Relaxed structures: I-4 Zr3Te(101) on Cmcm Fe3Al2Si4(001)

1 cell of Zr3Te(101) on 3 of Fe3Al2Si4(001), with [1-1-1] along [310]; the film is strained by −4.4% and −4.6% in the plane and +4.5% along its normal. The learned potential PET-MAD placed the film on the substrate, for up to three pairs of terminations. DFT then relaxed up to 6 Å on each side of the interface, with the rest of the substrate held and the rest of the film rigid, and the same atoms of each slab alone.

The interface (18 Al, 27 Fe, 36 Si, 12 Te and 36 Zr atoms), relaxed in r2SCAN+rVV10:
129
Lattice="5.431 6.0519 0 -5.431 6.0519 0 0 0 44.8" pbc="T T F"
Si 0.017 2.379 7.225
Si -1.793 8.431 7.225
Si 1.828 8.431 7.225
Al -3.617 6.731 7.907
Al 0.004 6.731 7.907
Al 3.624 6.731 7.907
Fe -3.62 4.289 8.369
Fe 0.001 4.289 8.369
Fe 3.621 4.289 8.369
Si -1.811 3.118 9.333
Si 1.809 3.118 9.333
Si -0.001 9.17 9.333
Si -1.811 5.504 9.363
Si 1.81 5.504 9.363
Si 0 11.556 9.363
Fe -0.002 1.771 9.499
Fe -1.813 7.823 9.499
Fe 1.808 7.823 9.499
Fe -3.623 4.229 10.739
Fe -0.002 4.229 10.739
Fe 3.619 4.229 10.739
Al -3.622 6.725 10.829
Al -0.001 6.725 10.829
Al 3.619 6.725 10.829
Si 0.001 2.164 11.814
Si -1.81 8.216 11.814
Si 1.811 8.216 11.814
Si -1.811 3.866 12.083
Si 1.81 3.866 12.083
Si -0.001 9.918 12.083
Al -3.621 5.356 13.04
Al 0 5.356 13.04
Al 3.621 5.356 13.04
Fe -3.621 7.864 13.201
Fe 0 7.864 13.201
Fe 3.621 7.864 13.201
Si 0 0.555 14.438
Si 0 2.921 14.438
Fe -1.81 4.272 14.438
Fe 1.81 4.272 14.438
Si -1.81 6.607 14.438
Si 1.81 6.607 14.438
Si -1.81 8.973 14.438
Si 1.81 8.973 14.438
Fe 0 10.324 14.438
Fe -3.621 7.864 15.675
Fe 0 7.864 15.675
Fe 3.621 7.864 15.675
Al -3.621 5.356 15.835
Al 0 5.356 15.835
Al 3.621 5.356 15.835
Si -1.812 3.858 16.794
Si 1.814 3.854 16.792
Si 0.001 9.908 16.806
Si -0.014 2.179 17.065
Si -1.792 8.211 17.068
Si 1.806 8.253 17.096
Al -3.63 6.737 17.973
Fe -0.009 4.231 18.124
Al 0.055 6.729 18.054
Al 3.579 6.766 18.073
Fe -3.613 4.242 18.178
Fe 3.634 4.24 18.207
Fe -1.796 7.798 19.315
Fe -0.021 1.77 19.408
Si 1.843 3.119 19.36
Si -1.743 5.499 19.391
Si -0.12 11.544 19.416
Fe 1.8 7.864 19.486
Si -1.806 3.129 19.601
Si 1.902 5.526 19.58
Si -0.069 9.164 19.553
Fe 0.143 4.274 20.498
Fe -3.7 4.273 20.574
Al -3.627 6.728 20.625
Fe 3.515 4.186 20.75
Al 0.041 6.711 21.002
Al 3.638 6.57 21.331
Si -0.093 2.399 21.659
Si 1.83 8.42 21.979
Si 0.129 10.266 22.065
Zr -1.857 4.639 22.204
Te -2.531 8.571 22.437
Zr 0.853 4.507 23.138
Zr -4.288 6.499 23.39
Zr -0.555 7.328 23.826
Zr 3.895 4.859 23.932
Zr -1.285 2.17 24.004
Zr 1.239 9.561 24.719
Te 1.965 6.694 24.984
Zr -2.041 5.255 25.398
Zr -2.946 8.496 25.42
Zr 0.195 0.433 26.279
Te -0.024 3.412 26.358
Te -0.892 10.023 26.783
Zr -0.005 7.368 26.979
Zr 2.019 5.115 27.392
Zr 3.15 8.138 27.516
Te -2.787 6.685 27.797
Zr 1.378 10.191 28.589
Zr -0.787 4.956 28.864
Zr 0.699 2.299 29.108
Zr 4.278 5.958 29.264
Zr -1.597 8.742 29.379
Zr 1.108 7.332 29.87
Te 1.91 4.641 30.201
Zr -2.066 2.908 30.669
Zr -2.9 6.179 30.808
Zr 0.261 10.206 31.496
Te -0.069 1.027 31.716
Te -0.856 7.725 32.121
Zr -0.077 4.989 32.192
Zr 2.011 2.815 32.501
Zr 3.125 5.719 32.782
Te -2.795 4.331 33.09
Zr 1.396 7.813 33.816
Zr -0.821 2.553 34.075
Zr -4.775 5.937 34.471
Zr -1.09 9.54 34.558
Zr -1.581 6.374 34.783
Zr 1.076 5.003 35.118
Te 1.879 2.347 35.447
Zr 3.373 6.51 35.884
Zr -2.933 3.834 35.997
Zr 0.483 7.698 36.739
Zr -0.391 2.417 37.138
Te -0.23 10.552 37.184
Zr -3.505 6.393 37.394
Te -0.773 5.274 37.642

The slab of Cmcm Fe3Al2Si4(001) alone (18 Al, 27 Fe and 36 Si atoms), relaxed in r2SCAN+rVV10:
81
Lattice="5.431 6.0519 0 -5.431 6.0519 0 0 0 28" pbc="T T F"
Si 0.017 2.379 6.744
Si -1.793 8.431 6.744
Si 1.828 8.431 6.744
Al -3.617 6.731 7.426
Al 0.004 6.731 7.426
Al 3.624 6.731 7.426
Fe -3.62 4.289 7.888
Fe 0.001 4.289 7.888
Fe 3.621 4.289 7.888
Si -1.811 3.118 8.852
Si 1.809 3.118 8.852
Si -1.811 5.504 8.882
Si 1.81 5.504 8.882
Si -0.001 9.17 8.852
Si 0 11.556 8.882
Fe -0.002 1.771 9.018
Fe -1.813 7.823 9.018
Fe 1.808 7.823 9.018
Fe -3.623 4.229 10.259
Fe -0.002 4.229 10.259
Fe 3.619 4.229 10.259
Al -3.622 6.725 10.348
Al -0.001 6.725 10.348
Al 3.619 6.725 10.348
Si 0.001 2.164 11.333
Si -1.81 8.216 11.333
Si 1.811 8.216 11.333
Si -1.811 3.866 11.602
Si 1.81 3.866 11.602
Si -0.001 9.918 11.602
Al -3.621 5.356 12.56
Al 0 5.356 12.56
Al 3.621 5.356 12.56
Fe -3.621 7.864 12.72
Fe 0 7.864 12.72
Fe 3.621 7.864 12.72
Si 0 0.555 13.957
Si 0 2.921 13.957
Fe -1.81 4.272 13.957
Fe 1.81 4.272 13.957
Si -1.81 6.607 13.957
Si 1.81 6.607 13.957
Si -1.81 8.973 13.957
Si 1.81 8.973 13.957
Fe 0 10.324 13.957
Fe -3.621 7.864 15.194
Fe 0 7.864 15.194
Fe 3.621 7.864 15.194
Al -3.621 5.356 15.354
Al 0 5.356 15.354
Al 3.621 5.356 15.354
Si -1.806 3.849 16.323
Si 1.812 3.841 16.312
Si -0.007 9.902 16.318
Si 0.003 2.162 16.597
Si -1.806 8.221 16.624
Si 1.801 8.23 16.599
Al -3.605 6.72 17.566
Al 0.01 6.712 17.605
Al 3.59 6.753 17.576
Fe -3.63 4.233 17.682
Fe 0.016 4.22 17.676
Fe 3.612 4.231 17.704
Fe 0.011 1.771 18.887
Fe -1.846 7.816 18.926
Fe 1.823 7.877 18.901
Si -0.028 11.547 18.924
Si -1.777 3.132 19.081
Si 1.83 3.138 19.122
Si -1.814 5.537 19.145
Si 1.849 5.56 19.147
Si -0.048 9.122 19.09
Fe 0.045 4.301 20.014
Fe -3.622 4.263 20.061
Fe 3.624 4.328 20.129
Al -3.65 6.746 20.477
Al -0.035 6.785 20.526
Al 3.684 6.766 20.56
Si 0.072 2.415 21.232
Si 1.787 8.343 21.265
Si 0.029 10.412 21.323

The strained slab of I-4 Zr3Te(101) alone (12 Te and 36 Zr atoms), relaxed in r2SCAN+rVV10:
48
Lattice="5.431 6.0519 0 -5.431 6.0519 0 0 0 28.8" pbc="T T F"
Te -2.728 8.91 6.715
Zr -2.051 4.408 7.06
Zr -4.053 6.375 7.873
Zr -0.808 7.107 7.882
Zr 0.686 4.317 8.191
Zr 4.006 4.851 8.43
Zr -1.226 2.128 8.619
Te 1.868 6.744 9.118
Zr 1.206 9.558 9.256
Zr -2.799 8.435 9.797
Zr -2.014 5.184 9.936
Zr 0.291 0.381 10.708
Te 0.065 3.343 10.889
Zr 0.02 7.307 11.312
Te -0.854 10.006 11.262
Zr 2.088 5.177 11.699
Zr 3.165 8.088 11.906
Te -2.737 6.67 12.265
Zr 1.434 10.163 13.02
Zr -0.73 4.928 13.295
Zr 0.756 2.271 13.539
Zr 4.335 5.93 13.695
Zr -1.541 8.714 13.81
Zr 1.165 7.304 14.301
Te 1.967 4.613 14.632
Zr -2.009 2.88 15.1
Zr -2.843 6.151 15.239
Zr 0.317 10.178 15.927
Te -0.013 0.999 16.147
Zr -0.02 4.961 16.623
Te -0.8 7.697 16.552
Zr 2.068 2.788 16.931
Zr 3.182 5.691 17.213
Te -2.739 4.303 17.521
Zr 1.452 7.785 18.247
Zr -0.764 2.525 18.507
Zr -4.718 5.909 18.902
Zr -1.034 9.512 18.989
Zr -1.525 6.346 19.214
Zr 1.133 4.975 19.549
Te 1.936 2.319 19.879
Zr 3.429 6.482 20.315
Zr -2.877 3.806 20.428
Zr 0.539 7.67 21.17
Zr -0.335 2.389 21.569
Te -0.173 10.524 21.615
Zr -3.449 6.365 21.825
Te -0.717 5.246 22.073

The interface (18 Al, 27 Fe, 36 Si, 12 Te and 36 Zr atoms), relaxed in r2SCAN+rVV10:
129
Lattice="5.431 6.0519 0 -5.431 6.0519 0 0 0 43.2" pbc="T T F"
Si -0.001 2.243 6.528
Si -1.813 4.209 6.517
Si 1.808 4.209 6.517
Si -1.811 8.294 6.528
Si 1.809 8.294 6.528
Si -0.003 10.261 6.517
Al -3.624 6.695 7.368
Al -0.003 6.695 7.368
Al 3.617 6.695 7.368
Fe -3.621 4.214 7.733
Fe 0 4.214 7.733
Fe 3.62 4.214 7.733
Fe -0.001 1.758 8.918
Si -1.81 3.074 8.934
Si 1.81 3.074 8.934
Si -1.813 5.482 8.892
Si 1.808 5.482 8.892
Fe -1.812 7.81 8.918
Fe 1.809 7.81 8.918
Si 0 9.126 8.934
Si -0.002 11.534 8.892
Fe -3.623 4.232 10.154
Fe -0.002 4.232 10.154
Fe 3.619 4.232 10.154
Al -3.622 6.73 10.289
Al -0.001 6.73 10.289
Al 3.62 6.73 10.289
Si 0.001 2.167 11.267
Si -1.809 8.219 11.267
Si 1.811 8.219 11.267
Si -1.81 3.865 11.522
Si 1.81 3.865 11.522
Si 0 9.917 11.522
Al -3.621 5.356 12.48
Al 0 5.356 12.48
Al 3.621 5.356 12.48
Fe -3.621 7.864 12.641
Fe 0 7.864 12.641
Fe 3.621 7.864 12.641
Si 0 0.555 13.877
Si 0 2.921 13.877
Fe -1.81 4.272 13.877
Fe 1.81 4.272 13.877
Si -1.81 6.607 13.877
Si 1.81 6.607 13.877
Si -1.81 8.973 13.877
Si 1.81 8.973 13.877
Fe 0 10.324 13.877
Fe -3.628 7.854 15.095
Fe -0.003 7.873 15.094
Fe 3.62 7.883 15.115
Al -3.636 5.387 15.342
Al 3.607 5.363 15.275
Al 0.03 5.41 15.371
Si 1.832 3.801 16.189
Si -1.793 3.88 16.248
Si -0.043 9.885 16.209
Si -1.801 8.154 16.521
Si 1.78 8.239 16.532
Si 0.005 2.17 16.558
Al 3.551 6.745 17.434
Fe -3.713 4.247 17.572
Fe 0.165 4.232 17.627
Fe 3.564 4.23 17.605
Al -3.576 6.734 17.63
Al -0.018 6.667 17.721
Si -1.773 3.61 18.722
Si -0.121 11.519 18.687
Fe -1.802 7.89 18.787
Si 0.045 9.124 18.788
Fe -0.263 1.86 18.896
Fe 2.072 7.934 18.917
Si 1.871 5.481 19.029
Si 1.73 3.045 19.098
Si -1.884 5.847 19.741
Fe -3.735 4.381 19.984
Fe 3.765 4.204 20.071
Fe -0.016 4.5 20.117
Al 3.665 6.618 20.37
Al -4.273 6.704 20.398
Zr 0.378 7.243 20.753
Al -2.272 8.167 21.086
Zr -2.063 3.235 21.371
Te 0.464 10.174 22.132
Zr 0.807 2.356 22.592
Te -0.085 5.045 22.681
Zr -2.843 5.986 22.832
Te 3.406 7.188 23.343
Zr -1.519 8.859 23.6
Zr 2.092 4.815 24.531
Zr 1.506 8.966 24.698
Zr -0.03 11.737 24.65
Zr -0.877 3.338 25.028
Zr -0.441 6.684 25.121
Zr -3.619 8.03 25.693
Te -2.785 5.316 25.895
Zr 3.26 6.946 26.531
Zr -1.311 9.709 26.538
Zr 0.99 4.956 27.269
Te 0.66 7.881 27.489
Te -0.127 2.476 27.895
Zr -4.778 5.792 27.966
Zr -2.698 3.612 28.314
Zr -1.597 6.538 28.566
Te 3.368 5.077 28.882
Zr 2.107 2.544 29.647
Zr -0.057 9.412 29.922
Zr 1.429 6.755 30.166
Zr -0.423 4.363 30.322
Zr -0.868 1.095 30.437
Zr -3.593 5.737 30.928
Te 2.64 9.098 31.259
Zr -1.364 7.419 31.733
Zr 3.27 4.619 31.858
Zr 1.032 2.628 32.52
Te 0.677 5.585 32.728
Te -0.129 0.187 33.123
Zr 0.671 9.547 33.298
Zr -1.572 4.193 33.74
Zr 2.73 7.279 33.789
Te -2.03 8.829 34.219
Zr -3.325 6.326 34.865
Zr -0.116 7.013 35.198
Zr 1.37 4.409 35.274
Zr -0.503 2.04 35.637
Zr -0.894 11.077 35.572
Zr 1.934 9.511 36
Zr -1.258 4.912 36.709
Te 2.455 6.701 36.79

The slab of Cmcm Fe3Al2Si4(001) alone (18 Al, 27 Fe and 36 Si atoms), relaxed in r2SCAN+rVV10:
81
Lattice="5.431 6.0519 0 -5.431 6.0519 0 0 0 26.88" pbc="T T F"
Si -0.001 2.243 6.626
Si -1.813 4.209 6.615
Si 1.808 4.209 6.615
Si -1.811 8.294 6.626
Si 1.809 8.294 6.626
Si -0.003 10.261 6.615
Al -3.624 6.695 7.467
Al -0.003 6.695 7.467
Al 3.617 6.695 7.467
Fe -3.621 4.214 7.832
Fe 0 4.214 7.832
Fe 3.62 4.214 7.832
Fe -0.001 1.758 9.017
Si -1.81 3.074 9.033
Si 1.81 3.074 9.033
Si -1.813 5.482 8.991
Si 1.808 5.482 8.991
Fe -1.812 7.81 9.017
Fe 1.809 7.81 9.017
Si 0 9.126 9.033
Si -0.002 11.534 8.991
Fe -3.623 4.232 10.253
Fe -0.002 4.232 10.253
Fe 3.619 4.232 10.253
Al -3.622 6.73 10.387
Al -0.001 6.73 10.387
Al 3.62 6.73 10.387
Si 0.001 2.167 11.366
Si -1.809 8.219 11.366
Si 1.811 8.219 11.366
Si -1.81 3.865 11.62
Si 1.81 3.865 11.62
Si 0 9.917 11.62
Al -3.621 5.356 12.579
Al 0 5.356 12.579
Al 3.621 5.356 12.579
Fe -3.621 7.864 12.739
Fe 0 7.864 12.739
Fe 3.621 7.864 12.739
Si 0 0.555 13.976
Si 0 2.921 13.976
Fe -1.81 4.272 13.976
Fe 1.81 4.272 13.976
Si -1.81 6.607 13.976
Si 1.81 6.607 13.976
Si -1.81 8.973 13.976
Si 1.81 8.973 13.976
Fe 0 10.324 13.976
Fe -3.621 7.874 15.208
Fe 0 7.874 15.208
Fe 3.62 7.874 15.208
Al -3.621 5.364 15.395
Al 0 5.364 15.395
Al 3.621 5.364 15.395
Si -1.81 3.856 16.343
Si 1.81 3.855 16.343
Si 0 9.907 16.343
Si 0 2.186 16.625
Si -1.81 8.238 16.625
Si 1.81 8.238 16.625
Al -3.621 6.74 17.573
Al 0 6.74 17.573
Al 3.62 6.74 17.573
Fe -3.621 4.242 17.702
Fe 0 4.242 17.703
Fe 3.621 4.242 17.703
Fe 0 1.783 18.928
Fe -1.81 7.835 18.928
Fe 1.81 7.835 18.928
Si -1.81 5.52 19.107
Si 1.81 5.52 19.107
Si 0 11.572 19.108
Si -1.811 3.096 19.2
Si 1.81 3.096 19.2
Si 0 9.148 19.2
Fe -3.621 4.345 20.039
Fe 0 4.345 20.039
Fe 3.62 4.345 20.039
Al -3.621 6.785 20.347
Al 0 6.785 20.347
Al 3.62 6.785 20.347

The strained slab of I-4 Zr3Te(101) alone (12 Te and 36 Zr atoms), relaxed in r2SCAN+rVV10:
48
Lattice="5.431 6.0519 0 -5.431 6.0519 0 0 0 28.8" pbc="T T F"
Te 1.677 4.492 6.495
Te 0.799 10.126 7.177
Zr -1.151 4.078 7.336
Zr 0.463 7.066 7.416
Zr 0.794 2.082 7.886
Zr -2.727 6.028 8.303
Te 3.386 7.36 8.379
Zr -1.609 8.983 8.557
Zr 1.767 4.88 9.513
Zr -0.127 11.743 9.758
Zr 1.428 9.002 9.906
Zr -0.536 6.727 10.238
Zr -0.944 3.355 10.284
Zr 1.783 2.027 10.855
Te -2.895 5.33 11.134
Zr 3.167 6.948 11.625
Zr -1.413 9.761 11.61
Zr 0.898 4.963 12.432
Te 0.568 7.888 12.653
Te -0.219 2.482 13.058
Zr -4.87 5.798 13.129
Zr -2.79 3.618 13.477
Zr -1.689 6.544 13.729
Te 3.276 5.084 14.045
Zr 2.015 2.55 14.811
Zr -0.149 9.419 15.085
Zr 1.337 6.762 15.329
Zr -0.515 4.369 15.486
Zr -0.96 1.101 15.6
Zr -3.685 5.744 16.091
Te 2.548 9.104 16.422
Zr -1.456 7.426 16.896
Zr 3.178 4.626 17.021
Zr 0.94 2.634 17.683
Te 0.585 5.592 17.891
Te 5.209 6.245 18.286
Zr 0.579 9.553 18.461
Zr -1.664 4.2 18.904
Zr 2.638 7.286 18.952
Te -2.122 8.835 19.382
Zr -3.417 6.333 20.028
Zr 1.278 4.415 20.437
Zr -0.208 7.019 20.361
Zr 4.444 5.032 20.736
Zr -0.596 2.046 20.8
Zr 1.841 9.517 21.163
Zr -1.35 4.918 21.872
Te 2.363 6.707 21.953

The interface (18 Al, 27 Fe, 36 Si, 12 Te and 36 Zr atoms), relaxed in r2SCAN+rVV10:
129
Lattice="5.431 6.0519 0 -5.431 6.0519 0 0 0 43.2" pbc="T T F"
Si -0.001 2.243 6.602
Si -1.813 4.209 6.591
Si 1.808 4.209 6.591
Si -1.811 8.294 6.602
Si 1.809 8.294 6.602
Si -0.003 10.261 6.591
Al -3.624 6.695 7.442
Al -0.003 6.695 7.442
Al 3.617 6.695 7.442
Fe -3.621 4.214 7.807
Fe 0 4.214 7.807
Fe 3.62 4.214 7.807
Fe -0.001 1.758 8.993
Si -1.81 3.074 9.009
Si 1.81 3.074 9.009
Si -1.813 5.482 8.967
Si 1.808 5.482 8.967
Fe -1.812 7.81 8.993
Fe 1.809 7.81 8.993
Si 0 9.126 9.009
Si -0.002 11.534 8.967
Fe -3.623 4.232 10.229
Fe -0.002 4.232 10.229
Fe 3.619 4.232 10.229
Al -3.622 6.73 10.363
Al -0.001 6.73 10.363
Al 3.62 6.73 10.363
Si 0.001 2.167 11.342
Si -1.809 8.219 11.342
Si 1.811 8.219 11.342
Si -1.81 3.865 11.596
Si 1.81 3.865 11.596
Si 0 9.917 11.596
Al -3.621 5.356 12.555
Al 0 5.356 12.555
Al 3.621 5.356 12.555
Fe -3.621 7.864 12.715
Fe 0 7.864 12.715
Fe 3.621 7.864 12.715
Si 0 0.555 13.952
Si 0 2.921 13.952
Fe -1.81 4.272 13.952
Fe 1.81 4.272 13.952
Si -1.81 6.607 13.952
Si 1.81 6.607 13.952
Si -1.81 8.973 13.952
Si 1.81 8.973 13.952
Fe 0 10.324 13.952
Fe -3.633 7.903 15.195
Fe -0.021 7.852 15.18
Fe 3.645 7.883 15.189
Al -0.004 5.335 15.332
Al -3.612 5.365 15.347
Al 3.633 5.367 15.366
Si -1.815 3.847 16.327
Si 0.028 9.898 16.282
Si 1.81 3.892 16.412
Si 0.033 2.252 16.631
Si 1.808 8.182 16.571
Si -1.847 8.287 16.606
Al -0.096 6.732 17.444
Al -3.622 6.74 17.506
Al 3.714 6.804 17.52
Fe -3.602 4.199 17.68
Fe 3.711 4.285 17.654
Fe -0.062 4.276 17.815
Si 1.919 5.441 18.618
Fe 1.795 7.728 18.844
Fe 0.12 1.789 18.886
Fe -2.02 7.887 18.919
Si -0.038 9.122 18.857
Si 0.079 11.537 18.905
Si -1.966 5.444 18.992
Si -1.868 3.004 19.182
Si 1.573 3.278 19.727
Al -0.132 6.815 19.972
Fe -3.713 4.215 20.125
Fe 3.64 4.283 20.139
Al 3.866 6.74 20.274
Al -3.645 6.741 20.463
Fe -0.525 4.236 20.571
Zr 1.643 5.424 21.43
Te -0.06 9.663 21.837
Zr 2.438 8.367 21.993
Zr -2.791 8.939 22.515
Zr -0.68 6.843 22.606
Zr -3.443 5.347 22.926
Zr 4.2 5.867 23.081
Zr -0.697 3.959 23.427
Te 0.704 1.56 24.171
Zr 1.491 5.835 24.523
Zr 0.634 9.045 24.556
Zr -1.746 7.103 25.266
Te 3.536 4.003 25.377
Te -2.68 4.528 25.785
Zr 3.611 7.891 25.797
Zr 0.203 11.799 26.329
Zr 1.339 2.738 26.708
Te 0.793 7.282 26.859
Zr -0.454 4.754 27.62
Zr 2.813 5.571 27.895
Zr -1.132 8.966 28.139
Zr -2.984 6.573 28.295
Zr 2.002 9.357 28.41
Zr -0.723 1.896 28.901
Te 0.079 11.308 29.232
Zr 1.534 3.523 29.7
Zr 0.7 6.795 29.839
Zr -1.571 4.769 30.527
Te -1.901 7.694 30.747
Zr 3.523 5.604 31.223
Te 2.743 8.341 31.152
Zr 0.18 9.483 31.531
Zr -4.137 6.334 31.813
Te 0.804 4.946 32.121
Zr -0.436 2.377 32.847
Zr 2.779 3.168 33.106
Zr -1.175 6.552 33.502
Zr -2.922 4.103 33.589
Zr 2.018 6.989 33.814
Zr 4.676 5.618 34.149
Te 0.048 9.014 34.478
Zr -3.89 7.126 34.915
Zr 0.667 4.45 35.028
Zr -1.349 2.262 35.769
Te -2.061 5.115 36.215
Zr -2.223 9.084 36.169
Zr 0.094 7.008 36.425
Te 2.826 5.889 36.672
